Relaxed crystal structures

Ba2NiRhO6 (Fm-3m), relaxed in r2SCAN+U:
{"group": "Fm-3m", "cell": {"a": 8.027}, "sites": [["Ba", "8c", 0.25, 0.25, 0.25], ["Ni", "4a", 0, 0, 0], ["Rh", "4b", 0.5, 0.5, 0.5], ["O", "24e", 0.2581, 0, 0]]}

Ac2NiMnO6 (R-3), relaxed in r2SCAN:
{"group": "R-3", "cell": {"a": 5.55, "c": 13.554}, "sites": [["Ac", "6c", 0, 0, 0.25], ["Ni", "3a", 0, 0, 0], ["Mn", "3b", 0, 0, 0.5], ["O", "18f", 0.5147, -0.0098, 0.2477]]}
